Relaxed surfaces of In2Be3Si6O18 (P6/mcc)

Miller indices refer to the conventional cell with roughly a = 9.6 Å, c = 9.2 Å. A slab's termination, or an adsorbate's site, needn't be the most stable one. Unless it was free, the lattice is the bulk crystal's, which may come from another functional.

A (11-21) slab (18 Be, 12 In, 108 O and 36 Si atoms), relaxed in r2SCAN with the first 66 atoms held:
174
Lattice="13.2853 0 0 2.7624 12.9949 0 0 0 26.9458" pbc="T T F"
O 13.394 0.989 11.229
O 9.298 3.725 11.16
O 6.377 3.822 11.242
Si 10.026 5.177 11.196
O 2.655 3.492 11.437
O 8.924 6.325 11.45
Si 12.292 2.137 11.483
O 13.02 3.589 11.518
O 13.746 5.984 11.697
O 4.234 11.809 11.815
O 4.398 9.173 11.877
O 10.696 11.94 11.925
Si 7.769 7.329 11.951
O 6.379 6.508 12.137
Si 14.176 7.5 12.094
O 4.771 0.059 12.413
In 7.838 2.761 12.406
Be 6.084 4.926 12.406
Be 12.726 4.926 12.406
O 11.118 5.199 12.399
In 4.33 7.092 12.406
Be 7.465 11.424 12.406
O 4.475 4.966 12.675
Si 4.646 10.541 12.718
O 11.55 1.874 12.887
Si 3.383 3.777 12.861
O 2.28 7.458 12.935
O 13.021 8.167 12.997
O 6.218 10.647 13.116
O 8.712 10.859 13.294
Si 10.284 11.269 13.329
O 4.125 2.439 13.363
O 8.199 7.982 13.375
Si 5.019 1.123 13.617
O 7.103 4.41 13.57
O 11.177 9.952 13.583
O 6.591 1.533 13.652
O 9.084 1.745 13.83
O 2.281 4.225 13.948
O 13.022 4.933 14.011
Si 11.919 8.614 14.084
O 3.753 10.518 14.059
Si 10.656 1.85 14.228
O 10.827 7.425 14.27
Be 7.838 0.968 14.54
In 10.973 5.299 14.54
O 4.185 7.193 14.547
Be 2.576 7.465 14.54
Be 9.219 7.465 14.54
In 7.465 9.631 14.54
O 10.532 12.332 14.532
O 8.923 5.883 14.809
Si 1.127 4.891 14.851
O 4.607 0.452 15.021
Si 7.533 5.062 14.995
O 11.068 0.583 15.131
O 10.904 3.218 15.069
O 1.557 6.407 15.249
O 2.283 8.802 15.427
O 6.379 6.067 15.496
O 12.647 8.899 15.509
Si 3.01 10.254 15.463
O 8.925 8.57 15.704
O 15.194 11.402 15.716
Si 5.277 7.214 15.75
O 6.005 8.667 15.785
O 2.471 1.849 6.597
O 9.558 11.252 6.855
Be 10.761 12.258 6.974
O 7.624 0.754 7.131
O 12.113 11.678 7.333
O 11.195 6.585 7.463
O 11.45 3.924 7.632
O 4.455 6.913 7.69
O 13.308 1.482 7.847
Si 1.529 2.07 7.76
In 4.337 8.924 7.754
Si 8.384 11.271 7.85
In 11.18 2.035 8.145
O 14.513 7.927 8.142
O 7.526 12.504 8.275
O 14.249 12.894 8.256
Be 13.019 0.05 8.449
Si 11.629 5.361 8.37
Be 14.443 6.462 8.418
Si 7.643 1.529 8.495
Si 13.114 11.715 8.548
O 7.984 9.892 8.563
O 13.268 5.483 8.743
O 6.683 2.814 8.761
O 9.157 2.044 8.863
O 13.929 10.374 8.93
O 2.448 5.739 9.039
O 1.881 2.836 9.131
Si 4.033 6.155 9.059
O 4.927 4.815 9.283
Si 14.718 9.014 9.288
O 3.521 12.359 9.284
O 3.051 9.383 9.359
O 5.565 9.468 9.464
O 7.155 0.358 9.712
Si 5.64 3.471 9.818
O 10.838 5.362 9.821
Si 7.1 9.731 9.949
O 12.324 12.132 9.919
O 4.529 2.295 10.047
In 4.667 0.193 10.225
O 11.232 2.113 10.269
Be 2.926 2.353 10.32
In 1.153 4.519 10.259
O 4.23 7.22 10.294
Be 4.267 8.889 10.332
Be 9.666 2.359 10.394
O 2.638 0.775 10.542
Si 3.997 12.947 10.696
Si 11.17 12.877 10.721
O 14.352 8.42 10.765
O 7.592 8.49 10.836
O 7.369 11.099 10.802
O 8.886 1.297 11.295
O 6.417 11.095 15.651
O 7.933 1.292 16.144
O 7.71 3.902 16.11
O 0.95 3.971 16.181
Si 14.068 12.44 16.249
Si 6.895 12.51 16.225
O 12.664 11.617 16.404
Be 11.036 3.503 16.614
Be 5.637 10.033 16.552
Be 12.376 10.039 16.626
O 11.072 5.172 16.652
In 14.149 7.873 16.687
O 4.07 10.278 16.676
In 10.635 12.199 16.721
O 10.774 10.097 16.899
O 2.978 0.259 17.027
Si 8.202 2.661 16.996
O 4.464 7.03 17.125
Si 9.662 8.921 17.128
O 8.147 12.033 17.234
O 9.737 2.923 17.482
O 12.252 3.008 17.586
O 11.781 0.033 17.662
Si 13.87 3.377 17.658
O 10.375 7.576 17.663
O 13.421 9.556 17.815
Si 11.27 6.237 17.887
O 12.855 6.652 17.906
O 1.374 2.017 18.016
O 6.146 10.348 18.083
O 2.034 6.908 18.203
O 8.619 9.578 18.185
Si 2.189 0.677 18.398
O 7.319 2.5 18.383
Be 14.145 5.93 18.527
Si 7.66 10.862 18.451
Be 15.569 12.342 18.497
Si 3.673 7.031 18.576
O 3.816 12.492 18.69
O 10.539 12.882 18.67
O 14.074 4.465 18.804
In 4.122 10.356 18.801
Si 6.919 1.12 19.096
O 15.28 10.909 19.099
In 10.965 3.468 19.191
Si 13.773 10.321 19.186
O 10.848 5.478 19.255
O 3.852 8.467 19.313
O 4.107 5.807 19.483
O 3.19 0.713 19.612
O 7.679 11.637 19.815
Be 4.542 0.133 19.972
O 5.744 1.139 20.091
O 12.831 10.543 20.348

A (11-21) slab (18 Be, 12 In, 108 O and 36 Si atoms), relaxed in r2SCAN with the first 66 atoms held:
174
Lattice="13.2853 0 0 2.7624 12.9949 0 0 0 26.9458" pbc="T T F"
O 13.394 0.989 11.229
O 9.298 3.725 11.16
O 6.377 3.822 11.242
Si 10.026 5.177 11.196
O 2.655 3.492 11.437
O 8.924 6.325 11.45
Si 12.292 2.137 11.483
O 13.02 3.589 11.518
O 13.746 5.984 11.697
O 4.234 11.809 11.815
O 4.398 9.173 11.877
O 10.696 11.94 11.925
Si 7.769 7.329 11.951
O 6.379 6.508 12.137
Si 14.176 7.5 12.094
O 4.771 0.059 12.413
In 7.838 2.761 12.406
Be 6.084 4.926 12.406
Be 12.726 4.926 12.406
O 11.118 5.199 12.399
In 4.33 7.092 12.406
Be 7.465 11.424 12.406
O 4.475 4.966 12.675
Si 4.646 10.541 12.718
O 11.55 1.874 12.887
Si 3.383 3.777 12.861
O 2.28 7.458 12.935
O 13.021 8.167 12.997
O 6.218 10.647 13.116
O 8.712 10.859 13.294
Si 10.284 11.269 13.329
O 4.125 2.439 13.363
O 8.199 7.982 13.375
Si 5.019 1.123 13.617
O 7.103 4.41 13.57
O 11.177 9.952 13.583
O 6.591 1.533 13.652
O 9.084 1.745 13.83
O 2.281 4.225 13.948
O 13.022 4.933 14.011
Si 11.919 8.614 14.084
O 3.753 10.518 14.059
Si 10.656 1.85 14.228
O 10.827 7.425 14.27
Be 7.838 0.968 14.54
In 10.973 5.299 14.54
O 4.185 7.193 14.547
Be 2.576 7.465 14.54
Be 9.219 7.465 14.54
In 7.465 9.631 14.54
O 10.532 12.332 14.532
O 8.923 5.883 14.809
Si 1.127 4.891 14.851
O 4.607 0.452 15.021
Si 7.533 5.062 14.995
O 11.068 0.583 15.131
O 10.904 3.218 15.069
O 1.557 6.407 15.249
O 2.283 8.802 15.427
O 6.379 6.067 15.496
O 12.647 8.899 15.509
Si 3.01 10.254 15.463
O 8.925 8.57 15.704
O 15.194 11.402 15.716
Si 5.277 7.214 15.75
O 6.005 8.667 15.785
O 2.186 2.469 6.392
O 9.56 11.259 6.864
Be 10.765 12.263 6.976
O 7.622 0.759 7.128
O 12.119 11.688 7.334
O 11.196 6.57 7.463
O 11.471 3.908 7.643
Si 1.418 2.297 7.683
O 4.461 6.919 7.693
In 4.338 8.931 7.745
O 13.308 1.487 7.834
Si 8.382 11.277 7.855
In 11.173 2.018 8.142
O 14.507 7.923 8.141
O 7.516 12.51 8.27
O 14.262 12.889 8.26
Be 13.037 0.06 8.449
Si 11.638 5.348 8.374
Be 14.45 6.456 8.41
Si 7.642 1.529 8.495
Si 13.121 11.714 8.549
O 7.984 9.898 8.566
O 13.275 5.476 8.742
O 6.682 2.812 8.763
O 9.155 2.044 8.862
O 13.927 10.37 8.93
O 2.452 5.742 9.042
O 1.859 2.836 9.134
Si 4.037 6.158 9.057
O 4.93 4.818 9.283
Si 14.718 9.009 9.286
O 3.523 12.351 9.286
O 3.05 9.376 9.357
O 5.565 9.47 9.465
O 7.156 0.353 9.709
Si 5.638 3.472 9.818
O 10.839 5.36 9.82
O 12.328 12.134 9.919
O 4.521 2.297 10.036
Si 7.098 9.732 9.951
In 4.662 0.195 10.229
O 11.232 2.112 10.269
Be 2.913 2.349 10.312
In 1.163 4.529 10.271
O 4.234 7.219 10.297
Be 4.267 8.888 10.329
Be 9.666 2.359 10.394
O 2.638 0.776 10.546
Si 3.997 12.946 10.694
Si 11.171 12.875 10.72
O 14.35 8.418 10.764
O 7.595 8.492 10.837
O 7.37 11.101 10.802
O 8.882 1.297 11.293
O 6.421 11.094 15.653
O 7.932 1.29 16.144
O 7.707 3.9 16.109
O 0.952 3.974 16.182
Si 6.894 12.511 16.226
Si 14.068 12.44 16.252
O 12.665 11.616 16.4
Be 11.035 3.504 16.617
O 11.069 5.173 16.649
Be 5.637 10.033 16.552
Be 12.389 10.043 16.634
In 14.14 7.863 16.674
O 4.071 10.279 16.677
In 10.64 12.197 16.717
O 10.782 10.094 16.91
O 2.974 0.257 17.027
Si 8.205 2.66 16.995
O 4.463 7.031 17.126
Si 9.665 8.92 17.128
O 8.147 12.038 17.237
O 9.737 2.922 17.481
O 12.252 3.015 17.588
O 11.779 0.041 17.66
Si 13.869 3.382 17.659
O 10.372 7.573 17.663
O 13.443 9.555 17.811
Si 11.265 6.233 17.888
O 12.851 6.649 17.903
O 1.375 2.022 18.015
O 6.147 10.347 18.084
O 2.028 6.916 18.204
O 8.621 9.58 18.183
Si 2.182 0.677 18.397
O 7.318 2.494 18.38
Be 14.138 5.935 18.535
Si 7.661 10.862 18.45
Be 15.551 12.332 18.497
Si 3.665 7.043 18.572
O 3.803 12.497 18.686
O 10.549 12.876 18.676
O 14.081 4.469 18.805
In 4.13 10.373 18.803
Si 6.92 1.114 19.091
O 15.279 10.905 19.112
In 10.964 3.46 19.201
O 10.841 5.473 19.253
O 3.831 8.483 19.303
Si 13.885 10.094 19.263
O 4.107 5.822 19.483
O 3.183 0.704 19.612
O 7.68 11.633 19.818
Be 4.538 0.129 19.969
O 5.742 1.133 20.082
O 13.116 9.922 20.554

A (10-12) slab (18 Be, 12 In, 108 O and 36 Si atoms), relaxed in r2SCAN with the first 76 atoms held:
174
Lattice="9.654 0 0 0 19.0499 0 0 0 28.5089" pbc="T T F"
O 8.991 4.322 11.47
O 5.489 13.847 11.47
O 7.739 1.181 11.675
Si 0.854 3.845 11.73
O 6.742 10.706 11.675
Si 3.973 13.37 11.73
O 4.016 6.278 11.911
O 0.811 15.803 11.911
Be 4.827 7.652 12.252
Be 0 17.177 12.252
O 4.016 9.027 12.592
O 0.811 18.551 12.592
Si 3.973 1.935 12.773
O 6.742 4.599 12.828
Si 0.854 11.46 12.773
O 7.739 14.124 12.828
O 5.489 1.457 13.034
O 8.991 10.982 13.034
Si 7.078 1.227 13.159
Si 7.403 10.752 13.159
O 1.105 3.683 13.328
O 3.722 13.208 13.328
O 2.951 0.842 13.369
O 1.876 10.367 13.369
O 3.722 3.366 13.501
O 1.105 12.891 13.501
In 4.827 5.206 13.587
O 5.638 7.195 13.592
In 0 14.731 13.587
O 8.843 16.72 13.592
O 7.116 9.36 13.919
Si 3.105 9.453 13.868
O 7.365 18.885 13.919
Si 1.722 18.978 13.868
O 7.739 2.45 14.001
O 6.742 11.975 14.001
Be 2.413 3.983 14.254
Be 7.24 3.983 14.254
Be 2.413 13.508 14.254
Be 7.24 13.508 14.254
O 2.912 5.516 14.508
O 1.915 15.041 14.508
Si 6.549 8.037 14.641
O 2.538 8.131 14.59
Si 7.932 17.562 14.641
O 2.289 17.656 14.59
O 0.811 0.771 14.917
In 0 2.76 14.922
O 4.016 10.296 14.917
In 4.827 12.285 14.922
O 8.549 4.6 15.008
O 5.932 14.125 15.008
O 7.778 7.123 15.14
O 6.703 16.648 15.14
O 5.932 4.283 15.181
O 8.549 13.808 15.181
Si 2.251 6.739 15.35
Si 2.576 16.264 15.35
O 0.663 6.509 15.475
O 4.164 16.034 15.475
O 1.915 3.367 15.681
Si 8.8 6.031 15.736
O 2.912 12.892 15.681
Si 5.681 15.556 15.736
O 5.638 8.464 15.917
O 8.843 17.989 15.917
Be 0 0.314 16.257
Be 4.827 9.839 16.257
O 8.843 1.688 16.598
O 5.638 11.213 16.598
Si 5.681 4.121 16.778
O 2.912 6.785 16.833
Si 8.8 13.646 16.778
O 1.915 16.31 16.833
O 4.164 3.643 17.039
O 0.663 13.168 17.039
O 5.923 0.685 7.429
O 8.558 10.21 7.429
In 5.65 2.669 8.197
O 3.245 7.937 8.195
In 8.831 12.194 8.197
O 1.582 17.462 8.195
Be 4.227 6.786 8.496
O 5.746 6.947 8.479
Be 0.6 16.311 8.496
O 8.735 16.472 8.479
O 0.747 8.883 8.832
Si 8.868 9.404 8.808
O 4.08 18.408 8.832
Si 5.613 18.929 8.808
O 3.673 5.596 9.325
O 7.881 8.223 9.3
Si 2.244 8.488 9.289
O 1.154 15.121 9.325
O 6.6 17.748 9.3
Si 2.582 18.013 9.289
Si 6.614 7.306 9.742
Si 7.867 16.831 9.742
O 1.904 0.368 9.919
O 5.792 1.126 9.862
O 2.923 9.893 9.919
O 8.689 10.651 9.862
O 6.775 3.407 10.424
O 7.706 12.932 10.424
O 2.134 7.42 10.531
O 2.693 16.945 10.531
Be 2.383 1.676 10.6
O 7.18 6.04 10.607
Be 2.444 11.201 10.6
O 7.301 15.565 10.607
Be 6.711 1.919 10.711
Si 2.957 6.009 10.678
Be 7.77 11.444 10.711
Si 1.87 15.534 10.678
In 9.652 0.494 10.909
O 5.685 8.139 10.879
In 4.829 10.019 10.909
O 8.796 17.664 10.879
O 1 2.369 11.005
O 3.827 11.894 11.005
O 1.925 4.851 11.148
O 2.902 14.376 11.148
O 3.661 2.091 11.215
O 1.166 11.616 11.215
Si 7.403 4.617 11.313
Si 7.078 14.142 11.313
Si 2.622 3.246 17.129
Si 2.205 12.771 17.129
O 6.704 3.052 17.353
O 8.504 5.851 17.351
O 7.777 12.577 17.353
O 5.977 15.376 17.351
O 5.837 5.605 17.492
O 8.644 15.13 17.492
In 4.813 7.521 17.609
O 3.993 9.373 17.569
In 0.014 17.046 17.609
O 0.834 18.898 17.569
O 2.474 1.811 17.776
O 2.353 11.336 17.776
Si 7.93 2.122 17.899
Be 2.079 6.029 17.924
Be 7.148 6.37 17.874
Si 6.551 11.647 17.899
Be 2.748 15.554 17.924
Be 7.333 15.895 17.874
O 1.928 4.477 18
O 2.899 14.002 18
O 7.341 0.764 18.504
O 6.704 7.668 18.518
O 7.14 10.288 18.504
O 7.777 17.193 18.518
Si 1.811 0.615 18.704
Si 3.016 10.14 18.704
In 0.03 4.75 18.903
O 1.05 6.559 18.926
In 4.797 14.275 18.903
O 3.777 16.083 18.926
O 8.696 3.081 18.962
O 1.886 8.993 18.978
O 5.785 12.606 18.962
O 2.941 18.518 18.978
O 8.979 8.549 19.243
O 5.502 18.074 19.243
Si 7.406 8.95 19.414
Si 7.075 18.475 19.414
Si 0.794 8.07 19.759
Si 4.033 17.595 19.759
O 1.031 1.187 19.925
O 3.796 10.712 19.925
O 6.811 8.993 20.854
O 7.67 18.518 20.854
O 0.937 7.767 21.276
O 3.89 17.291 21.276

A (10-12) slab (18 Be, 12 In, 108 O and 36 Si atoms), relaxed in r2SCAN with the first 76 atoms held:
174
Lattice="9.654 0 0 0 19.0499 0 0 0 28.5089" pbc="T T F"
O 8.991 4.322 11.47
O 5.489 13.847 11.47
O 7.739 1.181 11.675
Si 0.854 3.845 11.73
O 6.742 10.706 11.675
Si 3.973 13.37 11.73
O 4.016 6.278 11.911
O 0.811 15.803 11.911
Be 4.827 7.652 12.252
Be 0 17.177 12.252
O 4.016 9.027 12.592
O 0.811 18.551 12.592
Si 3.973 1.935 12.773
O 6.742 4.599 12.828
Si 0.854 11.46 12.773
O 7.739 14.124 12.828
O 5.489 1.457 13.034
O 8.991 10.982 13.034
Si 7.078 1.227 13.159
Si 7.403 10.752 13.159
O 1.105 3.683 13.328
O 3.722 13.208 13.328
O 2.951 0.842 13.369
O 1.876 10.367 13.369
O 3.722 3.366 13.501
O 1.105 12.891 13.501
In 4.827 5.206 13.587
O 5.638 7.195 13.592
In 0 14.731 13.587
O 8.843 16.72 13.592
O 7.116 9.36 13.919
Si 3.105 9.453 13.868
O 7.365 18.885 13.919
Si 1.722 18.978 13.868
O 7.739 2.45 14.001
O 6.742 11.975 14.001
Be 2.413 3.983 14.254
Be 7.24 3.983 14.254
Be 2.413 13.508 14.254
Be 7.24 13.508 14.254
O 2.912 5.516 14.508
O 1.915 15.041 14.508
Si 6.549 8.037 14.641
O 2.538 8.131 14.59
Si 7.932 17.562 14.641
O 2.289 17.656 14.59
O 0.811 0.771 14.917
In 0 2.76 14.922
O 4.016 10.296 14.917
In 4.827 12.285 14.922
O 8.549 4.6 15.008
O 5.932 14.125 15.008
O 7.778 7.123 15.14
O 6.703 16.648 15.14
O 5.932 4.283 15.181
O 8.549 13.808 15.181
Si 2.251 6.739 15.35
Si 2.576 16.264 15.35
O 0.663 6.509 15.475
O 4.164 16.034 15.475
O 1.915 3.367 15.681
Si 8.8 6.031 15.736
O 2.912 12.892 15.681
Si 5.681 15.556 15.736
O 5.638 8.464 15.917
O 8.843 17.989 15.917
Be 0 0.314 16.257
Be 4.827 9.839 16.257
O 8.843 1.688 16.598
O 5.638 11.213 16.598
Si 5.681 4.121 16.778
O 2.912 6.785 16.833
Si 8.8 13.646 16.778
O 1.915 16.31 16.833
O 4.164 3.643 17.039
O 0.663 13.168 17.039
O 8.508 9.472 7.136
O 5.973 18.997 7.136
In 6.449 1.969 7.238
In 8.032 11.494 7.238
O 3.149 7.959 8.177
O 1.678 17.484 8.177
Be 4.182 6.85 8.492
O 5.696 7.069 8.494
Be 0.645 16.375 8.492
O 8.785 16.594 8.494
Si 8.788 9.2 8.708
Si 5.693 18.725 8.708
O 0.717 9.002 8.963
O 4.11 18.526 8.963
O 3.651 5.661 9.321
Si 2.213 8.52 9.326
O 1.176 15.186 9.321
Si 2.614 18.044 9.326
O 6.25 1.094 9.355
O 7.972 8.022 9.436
O 8.231 10.619 9.355
O 6.509 17.547 9.436
Si 6.584 7.26 9.786
Si 7.897 16.785 9.786
O 1.874 0.374 9.926
O 2.953 9.899 9.926
Be 6.769 1.888 10.528
O 6.766 3.361 10.469
Be 7.712 11.413 10.528
O 7.715 12.885 10.469
Be 2.404 1.674 10.59
O 7.063 5.961 10.616
O 2.118 7.444 10.562
Be 2.423 11.199 10.59
O 7.418 15.486 10.616
O 2.709 16.969 10.562
Si 2.943 6.031 10.687
Si 1.884 15.556 10.687
In 9.636 0.505 10.917
O 5.693 8.139 10.916
In 4.845 10.03 10.917
O 8.788 17.664 10.916
O 1.027 2.37 11.02
O 3.8 11.895 11.02
O 3.711 2.023 11.201
O 1.93 4.856 11.157
O 1.116 11.548 11.201
O 2.897 14.381 11.157
Si 7.382 4.556 11.312
Si 7.099 14.081 11.312
Si 2.626 3.276 17.105
Si 2.201 12.801 17.105
O 6.59 2.925 17.306
O 8.541 5.893 17.316
O 7.891 12.45 17.306
O 5.94 15.418 17.316
In 4.838 7.437 17.541
In 9.643 16.962 17.541
O 5.866 5.561 17.579
O 8.615 15.086 17.579
O 2.457 1.807 17.711
O 4.042 9.348 17.707
O 2.37 11.332 17.711
O 0.785 18.873 17.707
Si 7.904 2.161 17.855
Be 7.258 6.26 17.943
Si 6.577 11.686 17.855
Be 7.223 15.785 17.943
Be 1.982 5.961 17.955
Be 2.845 15.486 17.955
O 1.926 4.396 18.104
O 2.901 13.921 18.104
O 9.213 8.672 18.15
O 5.268 18.197 18.15
O 7.446 0.757 18.554
O 6.787 7.638 18.564
O 7.035 10.282 18.554
O 7.694 17.163 18.564
Si 1.793 0.699 18.696
Si 3.034 10.224 18.696
O 8.535 3.212 18.872
Si 7.78 8.918 18.889
O 5.946 12.737 18.872
Si 6.701 18.443 18.889
O 1.346 6.737 19.038
O 3.481 16.262 19.038
Si 0.7 8.176 19.227
Si 4.127 17.701 19.227
O 1.884 9.265 19.288
O 2.943 18.79 19.288
In 0.685 3.478 19.686
In 4.142 13.003 19.686
O 1.06 1.47 19.886
O 3.767 10.995 19.886
O 8.256 8.986 20.488
O 6.225 18.511 20.488
O 9.405 8.064 20.61
O 5.076 17.589 20.61

A (11-20) slab (18 Be, 12 In, 108 O and 36 Si atoms), relaxed in r2SCAN with the first 64 atoms held:
174
Lattice="9.1268 0 0 0 16.7212 0 0 0 28.821" pbc="T T F"
Be 2.282 0 11.997
Be 6.845 0 11.997
In 2.282 2.787 11.997
In 6.845 2.787 11.997
In 2.282 13.934 11.997
In 6.845 13.934 11.997
O 4.563 5.812 12.659
O 0 10.909 12.659
O 1.325 1.043 12.808
O 7.802 1.043 12.808
O 3.239 15.678 12.808
O 5.888 15.678 12.808
Si 0 5.268 12.851
Si 4.563 11.453 12.851
O 1.325 4.361 13.102
O 7.802 4.361 13.102
O 3.239 12.36 13.102
O 5.888 12.36 13.102
Si 0 0.807 13.719
Si 4.563 15.915 13.719
O 3.239 2.956 13.912
O 5.888 2.956 13.912
O 0 6.513 13.873
O 4.563 10.208 13.873
O 1.325 13.765 13.912
O 7.802 13.765 13.912
Si 4.563 6.075 14.248
Si 0 10.647 14.248
O 4.563 0.7 14.286
O 0 16.021 14.286
Be 2.282 4.18 14.41
Be 6.845 4.18 14.41
Be 2.282 12.541 14.41
Be 6.845 12.541 14.41
O 4.563 7.66 14.535
O 0 9.061 14.535
Si 4.563 2.286 14.573
Si 0 14.435 14.573
O 0 1.848 14.948
O 3.239 5.404 14.909
O 5.888 5.404 14.909
O 1.325 11.317 14.909
O 7.802 11.317 14.909
O 4.563 14.873 14.948
Si 0 7.554 15.102
Si 4.563 9.167 15.102
O 1.325 4 15.719
O 7.802 4 15.719
O 3.239 12.722 15.719
O 5.888 12.722 15.719
Si 0 3.092 15.97
O 1.325 7.317 16.013
O 7.802 7.317 16.013
O 3.239 9.404 16.013
O 5.888 9.404 16.013
Si 4.563 13.629 15.97
O 4.563 2.548 16.161
O 0 14.173 16.161
In 2.282 5.574 16.824
In 6.845 5.574 16.824
Be 2.282 8.361 16.824
Be 6.845 8.361 16.824
In 2.282 11.147 16.824
In 6.845 11.147 16.824
In 2.813 5.702 7.738
O 3.332 7.559 7.723
O 1.231 9.162 7.723
In 1.75 11.019 7.738
O 8.772 2.979 8.026
O 6.153 3.842 7.969
Be 6.845 8.361 8.036
O 7.537 12.879 7.969
O 4.919 13.742 8.026
O 5.818 7.411 8.189
O 7.873 9.31 8.189
Be 7.656 4.058 8.31
Be 6.035 12.663 8.31
O 3.515 4.011 8.528
O 1.048 12.71 8.528
O 7.944 5.503 8.826
O 5.746 11.218 8.826
Si 4.442 7.702 8.929
Si 0.122 9.019 8.929
Si 5.041 3.472 8.992
Si 8.649 13.25 8.992
O 1.381 5.291 9.082
O 3.182 11.43 9.082
O 4.703 1.917 9.179
O 8.988 14.804 9.179
Si 9.075 2.317 9.447
Si 4.615 14.404 9.447
O 9.078 0.682 9.593
O 0.276 7.589 9.593
O 4.287 9.132 9.593
O 4.612 16.039 9.593
Be 2.215 4.052 9.658
Si 0.013 5.986 9.715
Si 4.55 10.735 9.715
Be 2.348 12.669 9.658
O 1.429 2.781 10.023
O 3.134 13.94 10.023
O 4.21 6.558 10.076
O 0.353 10.164 10.076
Si 4.596 0.758 10.3
Si 9.094 15.963 10.3
O 7.972 3.015 10.386
O 5.718 13.706 10.386
O 5.348 4.174 10.551
O 8.342 12.547 10.551
O 2.918 4.532 11.023
O 1.645 12.189 11.023
Si 4.301 5.33 11.137
Si 0.262 11.391 11.137
O 3.266 1.02 11.204
O 5.888 1.022 11.244
O 1.298 15.702 11.204
O 7.803 15.7 11.244
O 9.117 5.746 11.309
O 4.573 10.975 11.309
O 0.01 2.614 17.512
O 4.554 14.107 17.512
O 3.239 7.339 17.577
O 5.861 7.341 17.617
O 1.324 9.382 17.577
O 7.829 9.38 17.617
Si 4.826 3.03 17.684
Si 8.865 13.691 17.684
O 6.209 3.828 17.798
O 7.481 12.893 17.798
O 3.779 4.187 18.27
O 0.785 12.534 18.27
O 1.154 5.345 18.435
O 3.409 11.376 18.435
Si 4.531 7.602 18.521
Si 0.033 9.119 18.521
O 4.916 1.803 18.745
O 8.774 14.918 18.745
O 7.697 5.579 18.798
O 5.993 11.142 18.798
Si 9.114 2.374 19.106
Si 4.576 14.347 19.106
O 8.85 0.771 19.227
Be 6.912 4.309 19.163
O 0.049 7.678 19.228
O 4.515 9.043 19.228
Be 6.779 12.412 19.163
O 4.84 15.95 19.227
Si 0.052 6.044 19.374
Si 4.512 10.678 19.374
O 4.424 6.444 19.642
O 0.139 10.277 19.642
O 7.746 3.069 19.739
O 5.945 13.652 19.739
Si 4.086 4.889 19.829
Si 0.478 11.832 19.829
Si 4.685 0.659 19.892
Si 9.005 16.062 19.892
O 1.183 2.857 19.995
O 3.38 13.864 19.995
O 5.611 4.35 20.292
O 8.079 12.371 20.292
Be 1.471 4.302 20.511
Be 3.092 12.419 20.511
O 3.309 0.949 20.632
O 1.254 15.772 20.632
Be 2.282 0 20.785
O 0.355 5.381 20.795
O 4.208 11.34 20.795
O 2.974 4.518 20.852
O 1.59 12.203 20.852
O 5.795 0.801 21.098
In 6.314 2.659 21.083
In 7.377 14.062 21.083
O 7.895 15.92 21.098
